Relaxed structures from a DFT study of SiClOC(CH3)(CHC(CH3)(O)) adsorbed on Si-terminated IrSi(011) (axes b < a < c)

They can include metastable forms and reference structures, such as a clean host or a free molecule. Learned potentials proposed many of the starting structures, and made any amorphous part.

A slab (C5ClH7Ir48O2Si49), relaxed in rev-vdW-DF2 with the first 48 atoms held:
112
Lattice="13.176 0 0 -5.5698 11.9409 0 0 0 25" pbc="T T F"
Si 6.923 2.416 6
Si -0.296 2.818 6
Si 2.237 5.401 6
Si 8.194 5.803 6
Si -2.449 8.386 6
Si 3.507 8.788 6
Si 6.04 11.371 6
Si -1.179 11.774 6
Ir 0.398 0.6 6.788
Ir 4.62 2.107 6.788
Ir 8.888 3.585 6.788
Ir -0.066 5.092 6.788
Ir 4.201 6.571 6.788
Ir 8.423 8.078 6.788
Ir -0.485 9.556 6.788
Ir 3.737 11.063 6.788
Ir 6.696 0.194 7.05
Ir 10.963 1.672 7.05
Ir 2.009 3.179 7.05
Ir 6.277 4.657 7.05
Ir -2.677 6.164 7.05
Ir 1.59 7.643 7.05
Ir 5.812 9.15 7.05
Ir -3.096 10.628 7.05
Si 2.703 0.961 7.837
Si 8.66 1.364 7.837
Si 11.193 3.947 7.837
Si 3.973 4.349 7.837
Si 6.506 6.932 7.837
Si -0.713 7.334 7.837
Si 1.82 9.917 7.837
Si 7.777 10.319 7.837
Si 12.434 0.724 8.916
Si 5.215 1.126 8.916
Si 7.747 3.709 8.916
Si 0.528 4.111 8.916
Si 3.061 6.694 8.916
Si 9.018 7.096 8.916
Si -1.625 9.68 8.916
Si 4.331 10.082 8.916
Ir 10.131 0.415 9.704
Ir 1.222 1.894 9.704
Ir 5.444 3.401 9.704
Ir 9.712 4.879 9.704
Ir 0.758 6.386 9.704
Ir 5.025 7.864 9.704
Ir -3.929 9.371 9.704
Ir 0.339 10.849 9.704
Ir 7.544 1.52 9.947
Ir -1.373 2.978 9.91
Ir 2.821 4.472 9.889
Ir 7.109 5.959 9.918
Ir -1.851 7.474 9.906
Ir 2.433 8.951 9.909
Ir 6.635 10.458 9.905
Ir -2.263 11.925 9.911
Si 3.514 2.268 10.724
Si 9.517 2.656 10.718
Si -1.172 5.258 10.737
Si 4.794 5.655 10.681
Si 7.295 8.251 10.736
Si 0.133 8.623 10.726
Si 2.623 11.224 10.747
Si -4.557 11.602 10.747
Si 8.608 5.103 11.834
Si 0.076 2.117 11.885
Si 6.098 2.46 11.881
Si 1.435 5.45 11.871
Si 3.943 8.059 11.921
Si -3.25 8.463 11.886
Si -0.791 11.073 11.884
Si 5.239 11.424 11.887
Ir 2.155 3.233 12.534
Ir 1.607 7.792 12.541
Ir 6.835 0.26 12.597
Ir 10.912 1.845 12.554
Ir 6.315 4.784 12.56
Ir -2.529 6.244 12.57
Ir 5.958 9.214 12.589
Ir -3.104 10.788 12.604
Ir 3.68 5.797 12.7
Ir 4.186 1.321 12.755
Ir -0.498 4.315 12.801
Ir 7.976 7.276 12.753
Ir -1.008 8.824 12.786
Ir 3.306 10.263 12.8
Ir 7.465 11.828 12.794
Ir 8.334 2.848 12.983
Si 1.847 1.047 13.41
Si 10.361 4.034 13.398
Si -0.27 6.6 13.407
Si 8.188 9.558 13.416
Si 0.968 9.98 13.401
Si 9.077 0.594 13.456
Si 4.365 3.606 13.6
Si 5.653 6.956 13.586
Si 7.22 4.21 14.632
O 5.514 6.824 15.265
C 4.685 3.778 15.526
H 3.229 8.18 15.509
O 6.109 3.849 15.793
Cl 8.6 5.272 15.798
C 4.322 6.362 15.799
C 3.976 5.053 15.904
H 4.643 1.667 16
H 3.062 2.481 16.155
C 4.145 2.594 16.319
H 2.989 4.886 16.346
C 3.472 7.475 16.324
H 2.538 7.104 16.764
H 4.032 8.041 17.085
H 4.325 2.746 17.395

A slab (C5ClH7Ir48O2Si49), relaxed in rev-vdW-DF2 with the first 48 atoms held:
112
Lattice="13.176 0 0 -5.5698 11.9409 0 0 0 25" pbc="T T F"
Si 6.923 2.416 6
Si -0.296 2.818 6
Si 2.237 5.401 6
Si 8.194 5.803 6
Si -2.449 8.386 6
Si 3.507 8.788 6
Si 6.04 11.371 6
Si -1.179 11.774 6
Ir 0.398 0.6 6.788
Ir 4.62 2.107 6.788
Ir 8.888 3.585 6.788
Ir -0.066 5.092 6.788
Ir 4.201 6.571 6.788
Ir 8.423 8.078 6.788
Ir -0.485 9.556 6.788
Ir 3.737 11.063 6.788
Ir 6.696 0.194 7.05
Ir 10.963 1.672 7.05
Ir 2.009 3.179 7.05
Ir 6.277 4.657 7.05
Ir -2.677 6.164 7.05
Ir 1.59 7.643 7.05
Ir 5.812 9.15 7.05
Ir -3.096 10.628 7.05
Si 2.703 0.961 7.837
Si 8.66 1.364 7.837
Si 11.193 3.947 7.837
Si 3.973 4.349 7.837
Si 6.506 6.932 7.837
Si -0.713 7.334 7.837
Si 1.82 9.917 7.837
Si 7.777 10.319 7.837
Si 12.434 0.724 8.916
Si 5.215 1.126 8.916
Si 7.747 3.709 8.916
Si 0.528 4.111 8.916
Si 3.061 6.694 8.916
Si 9.018 7.096 8.916
Si -1.625 9.68 8.916
Si 4.331 10.082 8.916
Ir 10.131 0.415 9.704
Ir 1.222 1.894 9.704
Ir 5.444 3.401 9.704
Ir 9.712 4.879 9.704
Ir 0.758 6.386 9.704
Ir 5.025 7.864 9.704
Ir -3.929 9.371 9.704
Ir 0.339 10.849 9.704
Ir -1.374 2.966 9.914
Ir 2.83 4.507 9.874
Ir 7.111 5.956 9.899
Ir -1.855 7.472 9.909
Ir 2.423 8.936 9.905
Ir 6.64 10.458 9.912
Ir 3.321 0.007 9.952
Ir 7.519 1.485 9.965
Si 3.503 2.314 10.617
Si 9.516 2.649 10.728
Si -1.18 5.255 10.723
Si 4.813 5.637 10.73
Si 7.307 8.242 10.737
Si 0.14 8.602 10.719
Si 2.644 11.206 10.724
Si -4.558 11.594 10.775
Si -0.775 11.011 11.841
Si 0.114 2.078 11.929
Si 6.064 2.465 11.898
Si 8.563 5.1 11.876
Si 1.428 5.434 11.868
Si 3.886 8.097 11.895
Si -3.273 8.449 11.891
Si 5.25 11.435 11.893
Ir 2.178 3.199 12.406
Ir 6.25 4.79 12.524
Ir 10.964 1.828 12.592
Ir -2.548 6.224 12.566
Ir 1.592 7.771 12.582
Ir 5.931 9.216 12.583
Ir -3.115 10.758 12.611
Ir 4.106 1.197 12.703
Ir 8.336 2.847 12.752
Ir -0.51 4.285 12.766
Ir 3.651 5.799 12.767
Ir 7.963 7.282 12.788
Ir -1.01 8.795 12.76
Ir 3.268 10.312 12.809
Ir 7.49 11.827 12.826
Ir 6.756 0.289 12.862
Si 9.096 0.639 13.432
Si 10.31 4.016 13.395
Si -0.29 6.555 13.406
Si 5.625 6.964 13.395
Si 8.191 9.563 13.429
Si 0.956 9.928 13.433
Si 1.882 1.047 13.649
Si 4.32 3.56 13.585
Si 5.289 0.74 14.672
O 2.011 1.266 15.314
C 4.5 3.23 15.516
H -0.071 2.885 15.712
O 5.126 1.941 15.782
H 6.402 4.242 15.771
C 2.016 2.497 15.939
Cl -0.476 11.007 15.933
C 3.092 3.309 16.049
H 4.98 5.282 16.044
C 5.387 4.27 16.191
C 0.681 2.833 16.522
H 2.89 4.24 16.587
H 0.694 3.792 17.055
H 0.355 2.038 17.21
H 5.438 4.063 17.272

A slab (C5ClH7Ir48O2Si49), relaxed in rev-vdW-DF2 with the first 48 atoms held:
112
Lattice="13.176 0 0 -5.5698 11.9409 0 0 0 25" pbc="T T F"
Si 6.923 2.416 6
Si -0.296 2.818 6
Si 2.237 5.401 6
Si 8.194 5.803 6
Si -2.449 8.386 6
Si 3.507 8.788 6
Si 6.04 11.371 6
Si -1.179 11.774 6
Ir 0.398 0.6 6.788
Ir 4.62 2.107 6.788
Ir 8.888 3.585 6.788
Ir -0.066 5.092 6.788
Ir 4.201 6.571 6.788
Ir 8.423 8.078 6.788
Ir -0.485 9.556 6.788
Ir 3.737 11.063 6.788
Ir 6.696 0.194 7.05
Ir 10.963 1.672 7.05
Ir 2.009 3.179 7.05
Ir 6.277 4.657 7.05
Ir -2.677 6.164 7.05
Ir 1.59 7.643 7.05
Ir 5.812 9.15 7.05
Ir -3.096 10.628 7.05
Si 2.703 0.961 7.837
Si 8.66 1.364 7.837
Si 11.193 3.947 7.837
Si 3.973 4.349 7.837
Si 6.506 6.932 7.837
Si -0.713 7.334 7.837
Si 1.82 9.917 7.837
Si 7.777 10.319 7.837
Si 12.434 0.724 8.916
Si 5.215 1.126 8.916
Si 7.747 3.709 8.916
Si 0.528 4.111 8.916
Si 3.061 6.694 8.916
Si 9.018 7.096 8.916
Si -1.625 9.68 8.916
Si 4.331 10.082 8.916
Ir 10.131 0.415 9.704
Ir 1.222 1.894 9.704
Ir 5.444 3.401 9.704
Ir 9.712 4.879 9.704
Ir 0.758 6.386 9.704
Ir 5.025 7.864 9.704
Ir -3.929 9.371 9.704
Ir 0.339 10.849 9.704
Ir 7.52 1.503 9.905
Ir -1.38 2.97 9.91
Ir 2.84 4.502 9.935
Ir 7.111 5.95 9.883
Ir -1.849 7.476 9.907
Ir 2.434 8.967 9.943
Ir 6.64 10.449 9.941
Ir -2.261 11.921 9.909
Si 3.521 2.26 10.737
Si 9.5 2.649 10.726
Si -1.183 5.254 10.713
Si 4.82 5.649 10.72
Si 7.328 8.222 10.69
Si 0.129 8.618 10.741
Si 2.633 11.236 10.702
Si -4.543 11.598 10.732
Si 0.079 2.085 11.877
Si 6.094 2.434 11.899
Si 8.557 5.078 11.86
Si 1.385 5.415 11.869
Si 3.884 7.994 11.879
Si -3.256 8.444 11.869
Si -0.8 11.056 11.884
Si 5.218 11.402 11.857
Ir 6.865 0.2 12.53
Ir 2.126 3.174 12.522
Ir 6.24 4.785 12.471
Ir -2.569 6.218 12.543
Ir 10.943 1.801 12.565
Ir 1.553 7.766 12.567
Ir 5.88 9.18 12.648
Ir -3.099 10.774 12.603
Ir 7.96 7.272 12.742
Ir 4.19 1.312 12.788
Ir 8.337 2.833 12.776
Ir -0.54 4.277 12.762
Ir 3.574 5.737 12.768
Ir -1.034 8.814 12.798
Ir 7.456 11.777 12.759
Ir 3.278 10.21 12.968
Si 9.071 0.614 13.4
Si 1.828 1.011 13.415
Si 10.306 4.003 13.4
Si -0.329 6.562 13.399
Si 8.205 9.534 13.393
Si 0.935 9.951 13.446
Si 5.702 6.874 13.538
Si 4.419 3.58 13.592
Si 4.812 9.583 14.681
C 3.642 6.223 15.122
O 4.275 3.876 15.291
H 2.799 6.901 15.289
C 4.985 6.934 15.323
C 3.34 4.878 15.364
H 1.688 3.503 15.509
H 1.243 5.228 15.721
O 4.681 8.296 15.716
C 2.014 4.469 15.913
Cl 5.329 11.105 16.008
H 6.14 5.296 16.148
C 5.869 6.329 16.402
H 6.79 6.923 16.499
H 2.126 4.363 17.007
H 5.343 6.333 17.37

A slab (C5ClH7Ir48O2Si49), relaxed in rev-vdW-DF2 with the first 48 atoms held:
112
Lattice="13.176 0 0 -5.5698 11.9409 0 0 0 25" pbc="T T F"
Si 6.923 2.416 6
Si -0.296 2.818 6
Si 2.237 5.401 6
Si 8.194 5.803 6
Si -2.449 8.386 6
Si 3.507 8.788 6
Si 6.04 11.371 6
Si -1.179 11.774 6
Ir 0.398 0.6 6.788
Ir 4.62 2.107 6.788
Ir 8.888 3.585 6.788
Ir -0.066 5.092 6.788
Ir 4.201 6.571 6.788
Ir 8.423 8.078 6.788
Ir -0.485 9.556 6.788
Ir 3.737 11.063 6.788
Ir 6.696 0.194 7.05
Ir 10.963 1.672 7.05
Ir 2.009 3.179 7.05
Ir 6.277 4.657 7.05
Ir -2.677 6.164 7.05
Ir 1.59 7.643 7.05
Ir 5.812 9.15 7.05
Ir -3.096 10.628 7.05
Si 2.703 0.961 7.837
Si 8.66 1.364 7.837
Si 11.193 3.947 7.837
Si 3.973 4.349 7.837
Si 6.506 6.932 7.837
Si -0.713 7.334 7.837
Si 1.82 9.917 7.837
Si 7.777 10.319 7.837
Si 12.434 0.724 8.916
Si 5.215 1.126 8.916
Si 7.747 3.709 8.916
Si 0.528 4.111 8.916
Si 3.061 6.694 8.916
Si 9.018 7.096 8.916
Si -1.625 9.68 8.916
Si 4.331 10.082 8.916
Ir 10.131 0.415 9.704
Ir 1.222 1.894 9.704
Ir 5.444 3.401 9.704
Ir 9.712 4.879 9.704
Ir 0.758 6.386 9.704
Ir 5.025 7.864 9.704
Ir -3.929 9.371 9.704
Ir 0.339 10.849 9.704
Ir 7.516 1.5 9.91
Ir -1.384 2.965 9.904
Ir 2.836 4.497 9.903
Ir 2.426 8.935 9.912
Ir 6.633 10.464 9.893
Ir 7.129 5.996 9.97
Ir -1.855 7.455 9.967
Ir -2.265 11.923 9.964
Si 3.492 2.299 10.689
Si 9.504 2.64 10.717
Si -1.16 5.234 10.714
Si 7.308 8.283 10.678
Si 0.148 8.613 10.717
Si 2.625 11.224 10.723
Si -4.562 11.606 10.727
Si 4.824 5.619 10.755
Si 0.081 2.107 11.893
Si 6.107 2.469 11.883
Si 8.582 5.053 11.857
Si 1.419 5.451 11.874
Si 3.874 8.043 11.882
Si -3.307 8.436 11.876
Si -0.799 11.032 11.862
Si 5.222 11.383 11.871
Ir 2.119 3.23 12.533
Ir 5.941 9.15 12.504
Ir 6.816 0.239 12.558
Ir 10.96 1.784 12.55
Ir 6.256 4.762 12.62
Ir 1.581 7.775 12.597
Ir 4.145 1.28 12.68
Ir -1.021 8.787 12.74
Ir -3.079 10.739 12.67
Ir 7.458 11.774 12.74
Ir 8.359 2.818 12.773
Ir -0.546 4.316 12.794
Ir 3.654 5.812 12.797
Ir -2.615 6.249 12.844
Ir 7.917 7.185 12.815
Ir 3.282 10.246 12.766
Si 9.075 0.578 13.397
Si 4.363 3.54 13.405
Si 10.326 3.942 13.416
Si -0.271 6.572 13.44
Si 0.944 9.967 13.397
Si 1.818 1.025 13.467
Si 5.605 6.974 13.456
Si 8.107 9.553 13.52
Si 9.284 6.898 14.7
C -2.99 10.463 14.807
H -2.109 9.854 15.066
O 2.084 0.84 15.261
C -4.239 9.536 15.266
C -2.958 11.672 15.628
O -3.724 8.261 15.652
Cl 8.968 5.452 16.176
H 7.679 11.06 16.182
C 8.055 10.047 16.395
H 7.182 9.382 16.487
H 4.331 0.016 16.784
C -2.292 11.663 16.957
H -4.594 10.044 17.363
H -2.284 10.66 17.4
H 2.829 0.462 17.632
